Relaxed structures: I-42d MgSiAs2(001) on P42/nmc HfO2(001)

2 cells of MgSiAs2(001) on 5 of HfO2(001), with [110] along [120]; the film is strained by −4.5% and −4.5% in the plane and +5.9% along its normal. The learned potential PET-MAD placed the film on the substrate, for up to three pairs of terminations. DFT then relaxed up to 6 Å on each side of the interface, with the rest of the substrate held and the rest of the film rigid, and the same atoms of each slab alone.

The interface (36 As, 35 Hf, 18 Mg, 70 O and 18 Si atoms), relaxed in r2SCAN+rVV10:
177
Lattice="3.5642 7.1284 0 -7.1284 3.5642 0 0 0 57.6" pbc="T T F"
O -5.373 3.572 7.062
O -1.809 3.572 7.062
O 1.755 3.572 7.062
O -1.809 7.136 7.062
O 1.755 7.136 7.062
Hf -1.805 1.789 8.006
Hf -5.369 5.354 8.006
Hf -1.805 5.354 8.006
Hf 1.76 5.354 8.006
Hf -1.805 8.918 8.006
O -0.022 1.791 8.94
O -3.586 5.355 8.94
O -0.022 5.355 8.94
O -3.586 8.92 8.94
O -0.022 8.92 8.94
O -5.367 3.571 9.671
O -1.803 3.571 9.671
O 1.761 3.571 9.671
O -1.803 7.135 9.671
O 1.761 7.135 9.671
Hf -3.588 3.565 10.644
Hf -0.024 3.565 10.644
Hf -3.588 7.129 10.644
Hf -0.024 7.129 10.644
Hf 3.541 7.129 10.644
O -0.004 1.783 11.643
O -3.569 5.347 11.643
O -0.004 5.347 11.643
O -3.569 8.911 11.643
O -0.004 8.911 11.643
O -5.345 3.564 12.241
O -1.78 3.564 12.241
O -5.345 7.129 12.241
O -1.78 7.129 12.241
O 1.784 7.129 12.241
Hf -1.782 1.782 13.254
Hf -5.346 5.346 13.254
Hf -1.782 5.346 13.254
Hf 1.782 5.346 13.254
Hf -1.782 8.911 13.254
O -3.564 1.782 14.292
O 0 1.782 14.292
O -3.564 5.346 14.292
O 0 5.346 14.292
O -3.564 8.911 14.292
O -5.346 3.564 14.792
O -1.782 3.564 14.792
O 1.782 3.564 14.792
O -1.782 7.128 14.792
O 1.782 7.128 14.792
Hf 0 0 15.83
Hf -3.564 3.564 15.83
Hf 0 3.564 15.83
Hf -3.564 7.128 15.83
Hf 0 7.128 15.83
O -3.564 1.782 16.869
O 0 1.782 16.869
O -3.564 5.346 16.869
O 0 5.346 16.869
O -3.564 8.911 16.869
O -5.346 3.564 17.368
O -1.782 3.564 17.368
O 1.782 3.564 17.368
O -1.782 7.128 17.368
O 1.782 7.128 17.368
Hf -1.782 1.782 18.406
Hf -5.346 5.346 18.406
Hf -1.782 5.346 18.406
Hf 1.782 5.346 18.406
Hf -1.782 8.911 18.406
O -3.557 1.793 19.433
O -0.001 1.808 19.443
O 0.003 5.346 19.442
O -3.569 5.384 19.415
O -3.567 8.92 19.414
O -1.759 7.132 19.943
O -5.336 3.585 19.98
O -1.79 3.594 19.964
O 1.78 3.579 20.043
O 1.81 7.139 20.007
Hf -3.569 3.549 21.034
Hf -7.093 3.568 21.01
Hf -0.042 3.588 20.982
Hf -3.539 7.119 20.99
Hf 0.001 7.102 20.994
O -3.32 8.915 21.933
O 0.075 1.81 22.04
O -3.466 5.347 21.969
O 0.155 5.325 22.024
O 0.034 8.88 22.007
O -1.672 7.068 22.523
O -1.743 3.526 22.566
O -5.226 3.624 22.647
O 1.853 7.107 22.672
O -5.04 7.165 22.804
Hf -1.588 1.776 23.531
Hf -1.773 8.858 23.473
Hf -1.775 5.341 23.592
Hf -5.215 5.38 23.67
Hf 1.759 5.373 23.771
O -3.444 9.461 24.438
O -0.079 4.73 24.511
O -3.492 4.989 24.521
O -3.416 1.998 24.586
O 0.052 1.942 24.679
As -1.9 7.157 25.706
Mg 0.027 3.506 26.07
As 1.587 6.767 26.212
Si 0.063 8.468 26.157
Mg -3.039 9.879 26.388
Si -4.257 6.807 26.459
As -5.213 4.778 27.507
As -2.291 2.752 27.623
As 0.185 5.621 27.816
As -3.55 8.087 28.245
Mg -0.265 1.721 29.002
Si -3.716 3.838 29.161
Mg -1.417 7.135 29.213
Si 1.759 5.195 29.469
As -2.648 5.364 30.623
As -0.965 9.271 30.624
As 0.643 3.554 30.685
As 2.598 7.001 30.679
Si -0.993 4.49 32.077
Mg -4.558 6.272 32.075
Mg 0.788 8.055 32.075
Si -2.775 9.836 32.077
As -1.708 2.763 33.488
As -5.623 4.432 33.488
As -0.277 6.214 33.488
As -3.49 8.11 33.488
Si -0.102 1.815 34.904
Mg -3.667 3.596 34.899
Mg 1.68 5.378 34.899
Si -1.884 7.162 34.904
As 0.845 3.424 36.315
As -2.834 5.552 36.314
As 2.512 7.335 36.314
As -0.937 8.77 36.315
Mg -0.994 4.49 37.727
Si -4.558 6.272 37.729
Si 0.789 8.054 37.729
Mg -2.776 9.837 37.727
As -2.059 2.65 39.14
As -5.272 4.545 39.14
As 0.074 6.327 39.14
As -3.841 7.997 39.14
Mg -0.102 1.814 40.551
Si -3.666 3.597 40.556
Si 1.68 5.38 40.556
Mg -1.885 7.16 40.551
As 0.73 3.77 41.966
As -2.719 5.206 41.967
As 2.627 6.988 41.967
As -1.052 9.117 41.966
Si -0.993 4.49 43.381
Mg -4.558 6.272 43.379
Mg 0.788 8.055 43.379
Si -2.775 9.836 43.381
As -1.772 2.784 44.814
As -5.611 4.442 44.765
As -0.265 6.224 44.765
As -3.554 8.13 44.814
Si -0.109 1.803 46.143
Si -1.891 7.149 46.143
Mg -3.682 3.726 46.288
Mg 1.664 5.508 46.288
As 0.783 3.445 47.553
As -0.999 8.792 47.553
As -2.695 5.607 47.765
As 2.651 7.39 47.765
Si -2.636 1.471 48.791
Si -4.419 6.817 48.791
Mg -0.988 4.168 49.292
Mg -2.77 9.514 49.292
As -2.807 2.803 50.528
As -4.589 8.149 50.528

The strained slab of I-42d MgSiAs2(001) alone (36 As, 18 Mg and 18 Si atoms), relaxed in r2SCAN+rVV10:
72
Lattice="3.5642 7.1284 0 -7.1284 3.5642 0 0 0 40.32" pbc="T T F"
As -1.141 1.135 7.383
As -2.52 6.027 7.388
Mg -1.496 3.765 8.162
Mg -3.177 10.172 8.704
Si -3.89 6.133 9.077
Si 1.198 7.929 9.226
As 0.118 6.015 9.991
As -5.157 4.51 10.196
As -3.712 8.124 10.249
As -2.041 2.7 10.466
Mg -1.689 7.111 11.509
Mg 0.054 1.839 11.671
Si 1.701 5.394 11.669
Si -3.695 3.598 11.82
As 0.782 3.794 13.123
As -2.684 5.286 13.089
As 2.659 7.033 13.074
As -1.059 9.054 13.123
Si -0.981 4.482 14.522
Mg -4.546 6.265 14.52
Mg 0.8 8.047 14.52
Si -2.764 9.829 14.522
As -1.696 2.756 15.933
As -5.611 4.425 15.933
As -0.265 6.207 15.933
As -3.478 8.102 15.933
Si -0.09 1.808 17.349
Mg -3.655 3.589 17.344
Mg 1.692 5.371 17.344
Si -1.872 7.154 17.349
As 0.857 3.417 18.76
As -2.822 5.545 18.759
As 2.524 7.327 18.759
As -0.925 8.763 18.76
Mg -0.982 4.483 20.172
Si -4.546 6.264 20.174
Si 0.801 8.046 20.174
Mg -2.764 9.829 20.172
As -2.047 2.643 21.585
As -5.261 4.538 21.585
As 0.086 6.32 21.585
As -3.829 7.989 21.585
Mg -0.091 1.807 22.996
Si -3.654 3.59 23.002
Si 1.692 5.372 23.002
Mg -1.873 7.153 22.996
As 0.742 3.763 24.411
As -2.707 5.199 24.412
As 2.639 6.981 24.412
As -1.04 9.109 24.411
Si -0.981 4.482 25.826
Mg -4.546 6.265 25.824
Mg 0.8 8.047 25.824
Si -2.764 9.829 25.826
As -5.599 4.435 27.21
As -0.253 6.217 27.21
As -1.76 2.777 27.259
As -3.542 8.123 27.259
Si -0.097 1.795 28.588
Si -1.879 7.142 28.588
Mg -3.67 3.719 28.733
Mg 1.676 5.501 28.733
As 0.795 3.438 29.999
As -0.987 8.784 29.999
As -2.683 5.6 30.21
As 2.663 7.382 30.21
Si -2.625 1.464 31.236
Si -4.407 6.81 31.236
Mg -0.976 4.16 31.737
Mg -2.758 9.507 31.737
As -2.795 2.795 32.973
As -4.577 8.142 32.973
